Relaxed surfaces of La2MnSi2Al (P-3m1)

Miller indices refer to the conventional cell with roughly a = 4.3 Å, c = 16.8 Å. A slab's termination, or an adsorbate's site, needn't be the most stable one. Unless it was free, the lattice is the bulk crystal's, which may come from another functional.

A (0001) slab (4 Al, 8 La, 4 Mn and 8 Si atoms), relaxed in r2SCAN with the first 12 atoms held:
24
Lattice="4.269 0 0 0 7.401 0 0 0 31.0895" pbc="T T F"
Si 2.135 1.236 12.325
Al 0 2.471 12.311
Si 0 4.936 12.325
Al 2.135 6.171 12.311
La 0 0.006 14.564
La 2.135 3.706 14.564
Si 0 2.472 16.723
Si 2.135 6.172 16.723
Mn 2.135 1.234 16.761
Mn 0 4.934 16.761
La 0 0.007 18.917
La 2.135 3.707 18.917
Al 2.135 1.235 7.69
Al 0 4.936 7.69
Si 0 2.47 7.983
Si 2.135 6.17 7.983
La 0 0.002 10.101
La 2.135 3.703 10.101
Si 2.135 1.24 21.064
Si 0 4.941 21.064
Mn 0 2.479 21.171
Mn 2.135 6.179 21.171
La 0 0.017 23.07
La 2.135 3.718 23.07

A (0001) slab (4 Al, 8 La, 4 Mn and 8 Si atoms), relaxed in r2SCAN with the first 12 atoms held:
24
Lattice="4.269 0 0 0 7.401 0 0 0 31.1734" pbc="T T F"
La 0 0.001 12.173
La 2.135 3.701 12.173
Al 2.135 1.237 14.426
Si 0 2.472 14.412
Al 0 4.937 14.426
Si 2.135 6.172 14.412
La 0 0.003 16.664
La 2.135 3.704 16.664
Si 2.135 1.236 18.917
Al 0 2.471 18.903
Si 0 4.936 18.917
Al 2.135 6.171 18.903
La 0 0.01 8.019
La 2.135 3.71 8.019
Mn 0 2.474 9.914
Mn 2.135 6.174 9.914
Si 2.135 1.23 10.027
Si 0 4.931 10.027
La 0 0.014 21.238
La 2.135 3.715 21.238
Si 0 2.466 23.057
Si 2.135 6.166 23.057
Mn 2.135 1.252 23.605
Mn 0 4.953 23.605

A (01-14) slab (8 Al, 16 La, 8 Mn and 16 Si atoms, net moment 1.5 μB), relaxed in r2SCAN:
48
Lattice="4.269 0 0 0 23.0606 0 0 0 25.1356" pbc="T T F"
Mn 2.135 7.07 7.825
Al 2.135 18.622 7.81
Si 0 1.242 7.987
Si 0 12.663 8.199
La 0 4.608 8.291
La 2.135 22.089 8.31
La 2.135 10.47 8.392
La 0 16.283 8.385
Mn 2.135 2.245 8.562
Si 0 8.003 8.738
Al 2.135 13.81 8.676
Si 0 19.519 8.817
Si 2.135 3.867 10.517
Mn 0 9.616 10.633
Al 0 21.149 10.65
Si 2.135 15.334 10.703
La 0 1.413 11.088
La 2.135 7.103 11.116
La 2.135 18.649 11.178
La 0 12.874 11.321
Mn 0 4.645 11.561
Si 2.135 21.971 11.57
Si 2.135 10.365 11.669
Al 0 16.155 11.65
Al 2.135 0.464 13.485
Si 0 6.254 13.466
Mn 2.135 11.974 13.574
Si 0 17.709 13.566
La 2.135 3.746 13.815
La 0 9.516 14.02
La 2.135 15.206 14.047
La 0 21.031 13.957
Si 0 1.285 14.433
Mn 2.135 7.003 14.503
Al 2.135 18.531 14.486
Si 0 12.753 14.619
Si 2.135 20.161 16.319
Si 2.135 8.616 16.397
Al 0 2.809 16.459
Mn 0 14.375 16.574
La 0 6.15 16.744
La 2.135 0.337 16.75
La 2.135 12.012 16.845
La 0 17.591 16.826
Si 2.135 3.956 16.936
Si 2.135 15.377 17.148
Mn 0 9.549 17.31
Al 0 21.058 17.325

A (10-14) slab (8 Al, 16 La, 8 Mn and 16 Si atoms, net moment 2 μB), relaxed in r2SCAN:
48
Lattice="4.269 0 0 0 23.0692 0 0 0 25.1782" pbc="T T F"
Mn 0 8.122 7.674
Al 0 19.691 7.945
Si 2.135 2.517 8.132
Si 2.135 14.049 8.058
La 0 4.73 8.197
La 2.135 10.518 8.361
La 2.135 22.093 8.414
La 0 16.267 8.475
Si 2.135 7.225 8.609
Mn 0 1.492 8.7
Al 0 12.986 8.652
Si 2.135 18.823 8.961
Mn 2.135 5.563 10.461
Si 0 22.921 10.641
Si 0 11.487 10.669
Al 2.135 17.213 10.807
La 0 8.12 10.98
La 2.135 2.345 11.208
La 2.135 13.907 11.234
La 0 19.683 11.347
Si 0 4.838 11.523
Al 2.135 10.59 11.548
Si 0 16.401 11.719
Mn 2.135 22.147 11.688
Mn 0 3.297 13.49
Si 2.135 9.044 13.459
Al 0 14.854 13.63
Si 2.135 20.606 13.655
La 2.135 5.761 13.831
La 0 11.538 13.945
La 0 0.03 13.97
La 2.135 17.325 14.198
Al 0 8.231 14.371
Si 2.135 2.523 14.537
Si 2.135 13.957 14.509
Mn 0 19.882 14.717
Si 0 6.621 16.217
Mn 2.135 0.884 16.478
Al 2.135 12.458 16.526
Si 0 18.219 16.569
La 2.135 9.178 16.703
La 0 3.351 16.765
La 0 14.927 16.817
La 2.135 20.714 16.981
Si 0 22.928 17.046
Si 0 11.396 17.121
Al 2.135 5.754 17.233
Mn 2.135 17.323 17.505

A (10-13) slab (16 Al, 32 La, 16 Mn and 32 Si atoms, net moment 1.4 μB), relaxed in r2SCAN with the first 36 atoms held:
96
Lattice="8.544 0 0 -2.1391 20.8779 0 0 0 28.4465" pbc="T T F"
La 2.139 16.949 11.894
La 6.411 16.949 11.894
Si 0.004 19.462 12.016
Si 4.276 19.462 12.016
Al 2.14 8.734 12.561
Al 6.412 8.734 12.561
La 0.005 11.297 12.715
La 4.277 11.297 12.715
Mn 2.135 13.815 12.835
Mn 6.407 13.815 12.835
Si 0.008 2.965 13.309
Si 4.28 2.965 13.309
La 2.142 5.528 13.461
La 6.414 5.528 13.461
Si 0.004 8.091 13.612
Si 4.276 8.091 13.612
Mn 0.009 18.119 14.086
Mn 4.281 18.119 14.086
La 2.14 20.637 14.207
La 6.411 20.637 14.207
Al 2.144 2.322 14.36
Al 6.416 2.322 14.36
Si 2.141 12.472 14.905
Si 6.413 12.472 14.905
La 0.006 14.985 15.027
La 4.278 14.985 15.027
Si 2.143 17.498 15.149
Si 6.415 17.498 15.149
Al 0.007 6.77 15.694
Al 4.279 6.77 15.694
La 2.144 9.333 15.848
La 6.416 9.333 15.848
Mn 0.002 11.851 15.968
Mn 4.274 11.851 15.968
Si 2.147 1 16.442
Si 6.419 1 16.442
La 0.003 19.81 8.449
La 4.275 19.81 8.447
Mn 2.136 2.73 8.749
Mn 6.413 2.731 8.752
Si 2.131 17.727 8.935
Si 6.403 17.724 8.933
Si -0.001 1.193 9.123
Si 4.272 1.197 9.124
Al 0.002 10.761 9.388
Al 4.276 10.769 9.378
Mn -0.003 16.432 9.508
Mn 4.269 16.43 9.509
La 2.144 13.159 9.776
La 6.408 13.166 9.766
Si 2.142 4.972 10.127
Si 6.414 4.973 10.128
La 0.006 7.379 10.45
La 4.278 7.38 10.447
Si 2.141 9.965 10.438
Si 6.403 9.97 10.442
Mn 2.143 19.929 10.714
Mn 6.415 19.926 10.714
Al 0.005 4.01 10.965
Al 4.277 4.009 10.965
La 2.141 1.559 11.422
La 6.414 1.557 11.423
Si 0.003 14.555 11.614
Si 4.277 14.55 11.611
La 0.006 3.593 16.532
La 4.279 3.593 16.533
Si 2.142 6.082 16.734
Si 6.414 6.081 16.732
Mn 2.15 16.112 17.204
Mn 6.419 16.131 17.216
La 0.01 18.678 17.338
La 4.274 18.674 17.331
Al 0.009 0.362 17.483
Al 4.281 0.365 17.484
Si 0.016 10.549 18.081
Si 4.287 10.549 18.082
La 2.143 13.044 18.085
La 6.418 13.048 18.081
Si 0.009 15.471 18.33
Si 4.285 15.465 18.328
Al 2.142 4.865 18.935
Al 6.413 4.869 18.937
La 0.006 7.328 18.862
La 4.278 7.328 18.862
Mn 2.144 9.817 19.175
Mn 6.416 9.82 19.174
La 2.142 1.658 19.649
La 6.415 1.659 19.645
Si 2.14 19.984 19.588
Si 6.42 19.975 19.578
Si 0.005 3.908 19.682
Si 4.278 3.906 19.684
La 2.134 16.863 20.18
La 6.417 16.858 20.202
Al 0.005 19.192 20.672
Al 4.279 19.193 20.658
